Relaxed structures from a DFT study of WOF adsorbed on W(110)

They can include metastable forms and reference structures, such as a clean host or a free molecule. Learned potentials proposed many of the starting structures, and made any amorphous part.

A slab (FOW65), relaxed in rev-vdW-DF2 with the first 32 atoms held:
67
Lattice="10.9878 0 0 -3.6626 10.3594 0 0 0 22.5" pbc="T T F"
W 0 0 6
W 2.747 0 6
W 5.494 0 6
W 8.241 0 6
W -0.916 2.59 6
W 1.831 2.59 6
W 4.578 2.59 6
W 7.325 2.59 6
W -1.831 5.18 6
W 0.916 5.18 6
W 3.663 5.18 6
W 6.41 5.18 6
W -2.747 7.769 6
W 0 7.769 6
W 2.747 7.769 6
W 5.494 7.769 6
W 0.916 1.295 8.243
W 3.663 1.295 8.243
W 6.41 1.295 8.243
W 9.156 1.295 8.243
W 0 3.885 8.243
W 2.747 3.885 8.243
W 5.494 3.885 8.243
W 8.241 3.885 8.243
W -0.916 6.475 8.243
W 1.831 6.475 8.243
W 4.578 6.475 8.243
W 7.325 6.475 8.243
W -1.831 9.064 8.243
W 0.916 9.064 8.243
W 3.663 9.064 8.243
W 6.41 9.064 8.243
W 5.504 0.025 10.455
W -0.911 2.586 10.493
W 1.835 2.587 10.486
W 4.573 2.596 10.487
W 7.323 2.592 10.495
W 0.909 5.179 10.496
W 3.643 5.194 10.5
W 6.402 5.183 10.487
W 9.137 5.162 10.455
W -2.742 7.765 10.495
W 0.016 7.758 10.489
W 2.745 7.776 10.496
W 5.498 7.767 10.486
W -3.656 10.355 10.491
W -0.909 10.356 10.495
W 4.584 10.357 10.493
W 6.404 1.292 12.638
W -0.001 3.869 12.643
W 8.242 3.892 12.638
W 3.678 9.072 12.643
W 0.92 1.277 12.657
W 3.649 1.308 12.661
W 9.158 1.294 12.658
W 2.745 3.873 12.655
W 5.492 3.887 12.652
W -0.941 6.46 12.678
W 4.589 6.481 12.655
W 7.309 6.484 12.661
W -1.821 9.057 12.7
W 0.922 9.094 12.678
W 6.428 9.067 12.657
W 1.87 6.448 12.862
W 0.093 7.704 14.703
O 1.591 6.645 14.84
F -1.057 8.518 15.958

A slab (FOW65), relaxed in rev-vdW-DF2 with the first 32 atoms held:
67
Lattice="10.9878 0 0 -3.6626 10.3594 0 0 0 22.5" pbc="T T F"
W 0 0 6
W 2.747 0 6
W 5.494 0 6
W 8.241 0 6
W -0.916 2.59 6
W 1.831 2.59 6
W 4.578 2.59 6
W 7.325 2.59 6
W -1.831 5.18 6
W 0.916 5.18 6
W 3.663 5.18 6
W 6.41 5.18 6
W -2.747 7.769 6
W 0 7.769 6
W 2.747 7.769 6
W 5.494 7.769 6
W 0.916 1.295 8.243
W 3.663 1.295 8.243
W 6.41 1.295 8.243
W 9.156 1.295 8.243
W 0 3.885 8.243
W 2.747 3.885 8.243
W 5.494 3.885 8.243
W 8.241 3.885 8.243
W -0.916 6.475 8.243
W 1.831 6.475 8.243
W 4.578 6.475 8.243
W 7.325 6.475 8.243
W -1.831 9.064 8.243
W 0.916 9.064 8.243
W 3.663 9.064 8.243
W 6.41 9.064 8.243
W 0.011 0.024 10.455
W 1.829 2.591 10.495
W 4.583 2.585 10.493
W 7.329 2.587 10.486
W 10.067 2.595 10.487
W 0.908 5.183 10.487
W 3.643 5.161 10.455
W 6.403 5.179 10.496
W 9.137 5.194 10.5
W -2.748 7.776 10.496
W 0.004 7.767 10.486
W 2.752 7.764 10.495
W 5.51 7.758 10.489
W -0.91 10.356 10.493
W 1.838 10.354 10.491
W 4.585 10.356 10.495
W 0.91 1.291 12.637
W 2.748 3.891 12.637
W 5.493 3.868 12.643
W -1.816 9.071 12.643
W 3.664 1.294 12.658
W 6.414 1.277 12.657
W 9.143 1.307 12.661
W -0.002 3.886 12.652
W 8.239 3.872 12.655
W -0.905 6.48 12.655
W 1.815 6.483 12.661
W 4.554 6.459 12.678
W 0.934 9.066 12.657
W 3.673 9.057 12.7
W 6.416 9.093 12.678
W 7.364 6.447 12.863
W 5.588 7.703 14.703
O 7.086 6.643 14.84
F 4.436 8.519 15.955

A slab (FOW65), relaxed in rev-vdW-DF2 with the first 32 atoms held:
67
Lattice="10.9878 0 0 -3.6626 10.3594 0 0 0 22.5" pbc="T T F"
W 0 0 6
W 2.747 0 6
W 5.494 0 6
W 8.241 0 6
W -0.916 2.59 6
W 1.831 2.59 6
W 4.578 2.59 6
W 7.325 2.59 6
W -1.831 5.18 6
W 0.916 5.18 6
W 3.663 5.18 6
W 6.41 5.18 6
W -2.747 7.769 6
W 0 7.769 6
W 2.747 7.769 6
W 5.494 7.769 6
W 0.916 1.295 8.243
W 3.663 1.295 8.243
W 6.41 1.295 8.243
W 9.156 1.295 8.243
W 0 3.885 8.243
W 2.747 3.885 8.243
W 5.494 3.885 8.243
W 8.241 3.885 8.243
W -0.916 6.475 8.243
W 1.831 6.475 8.243
W 4.578 6.475 8.243
W 7.325 6.475 8.243
W -1.831 9.064 8.243
W 0.916 9.064 8.243
W 3.663 9.064 8.243
W 6.41 9.064 8.243
W 2.745 0.006 10.496
W -0.909 2.587 10.495
W 1.842 2.614 10.455
W 4.584 2.587 10.493
W 7.332 2.585 10.491
W -1.828 5.177 10.486
W 0.91 5.186 10.487
W 3.66 5.181 10.495
W 6.414 5.175 10.493
W -0.02 7.784 10.5
W 2.74 7.773 10.487
W 5.474 7.751 10.455
W 8.234 7.769 10.496
W -3.646 10.348 10.489
W 1.835 10.357 10.486
W 4.583 10.354 10.495
W 3.677 1.302 12.643
W 2.741 3.881 12.637
W 4.579 6.481 12.637
W 7.324 6.458 12.643
W 0.922 1.324 12.678
W 6.428 1.297 12.657
W 9.167 1.288 12.7
W -0.014 3.897 12.661
W 5.495 3.884 12.658
W 8.245 3.867 12.657
W -0.918 6.463 12.655
W 1.829 6.476 12.652
W 6.385 9.049 12.678
W 0.926 9.07 12.655
W 3.646 9.074 12.661
W -1.793 9.037 12.863
W -3.571 10.294 14.703
O -2.072 9.236 14.841
F 9.926 0.75 15.954

A slab (FOW65), relaxed in rev-vdW-DF2 with the first 32 atoms held:
67
Lattice="10.9878 0 0 -3.6626 10.3594 0 0 0 22.5" pbc="T T F"
W 0 0 6
W 2.747 0 6
W 5.494 0 6
W 8.241 0 6
W -0.916 2.59 6
W 1.831 2.59 6
W 4.578 2.59 6
W 7.325 2.59 6
W -1.831 5.18 6
W 0.916 5.18 6
W 3.663 5.18 6
W 6.41 5.18 6
W -2.747 7.769 6
W 0 7.769 6
W 2.747 7.769 6
W 5.494 7.769 6
W 0.916 1.295 8.243
W 3.663 1.295 8.243
W 6.41 1.295 8.243
W 9.156 1.295 8.243
W 0 3.885 8.243
W 2.747 3.885 8.243
W 5.494 3.885 8.243
W 8.241 3.885 8.243
W -0.916 6.475 8.243
W 1.831 6.475 8.243
W 4.578 6.475 8.243
W 7.325 6.475 8.243
W -1.831 9.064 8.243
W 0.916 9.064 8.243
W 3.663 9.064 8.243
W 6.41 9.064 8.243
W 0.885 5.141 10.432
W 8.259 0.021 10.462
W 1.838 2.578 10.49
W 4.575 2.594 10.482
W 7.318 2.598 10.494
W 10.069 2.584 10.492
W 3.649 5.179 10.49
W 6.392 5.192 10.499
W 9.138 5.181 10.492
W -2.744 7.771 10.49
W 0.002 7.764 10.495
W 2.757 7.785 10.493
W 5.499 7.78 10.49
W -0.894 10.345 10.501
W -3.647 10.357 10.492
W 1.837 10.355 10.513
W 9.169 1.302 12.64
W 6.412 1.362 12.64
W -0.009 3.877 12.626
W 1.758 6.377 12.611
W 6.428 9.066 12.649
W 0.927 1.29 12.656
W 3.679 1.303 12.659
W 2.764 3.857 12.666
W 5.482 3.913 12.667
W 8.239 3.888 12.663
W -0.962 6.469 12.657
W 7.315 6.483 12.67
W -1.787 9.063 12.663
W 3.737 9.108 12.668
W 4.556 6.517 12.774
W 0.951 9.059 12.786
O 2.381 9.131 14.347
W 2.841 7.29 14.654
F 3.015 6.196 16.164

A slab (FOW65), relaxed in rev-vdW-DF2 with the first 32 atoms held:
67
Lattice="10.9878 0 0 -3.6626 10.3594 0 0 0 22.5" pbc="T T F"
W 0 0 6
W 2.747 0 6
W 5.494 0 6
W 8.241 0 6
W -0.916 2.59 6
W 1.831 2.59 6
W 4.578 2.59 6
W 7.325 2.59 6
W -1.831 5.18 6
W 0.916 5.18 6
W 3.663 5.18 6
W 6.41 5.18 6
W -2.747 7.769 6
W 0 7.769 6
W 2.747 7.769 6
W 5.494 7.769 6
W 0.916 1.295 8.243
W 3.663 1.295 8.243
W 6.41 1.295 8.243
W 9.156 1.295 8.243
W 0 3.885 8.243
W 2.747 3.885 8.243
W 5.494 3.885 8.243
W 8.241 3.885 8.243
W -0.916 6.475 8.243
W 1.831 6.475 8.243
W 4.578 6.475 8.243
W 7.325 6.475 8.243
W -1.831 9.064 8.243
W 0.916 9.064 8.243
W 3.663 9.064 8.243
W 6.41 9.064 8.243
W 1.857 2.632 10.431
W 2.743 0.013 10.49
W 5.489 0.001 10.482
W -0.91 2.59 10.495
W 4.592 2.587 10.49
W 7.345 2.574 10.501
W 0.908 5.196 10.492
W 3.667 5.185 10.492
W 6.417 5.166 10.492
W 9.156 5.176 10.49
W 5.48 7.745 10.462
W -0.018 7.782 10.499
W 2.737 7.774 10.494
W 8.232 7.761 10.49
W 7.314 10.344 10.493
W 4.585 10.355 10.513
W 0.984 1.398 12.61
W 2.751 3.897 12.626
W 4.576 6.46 12.64
W 7.329 6.457 12.649
W 3.6 9.04 12.64
W 3.694 1.288 12.666
W 6.408 1.276 12.659
W 8.257 3.844 12.663
W -0.01 3.93 12.657
W 5.502 3.876 12.656
W -0.927 6.481 12.67
W 1.827 6.475 12.663
W 6.393 8.981 12.669
W 0.885 9.066 12.667
W 9.173 1.263 12.786
W -1.88 9.071 12.774
O 5.922 10.254 14.349
W 0.486 0.072 14.653
F 1.573 0.275 16.164
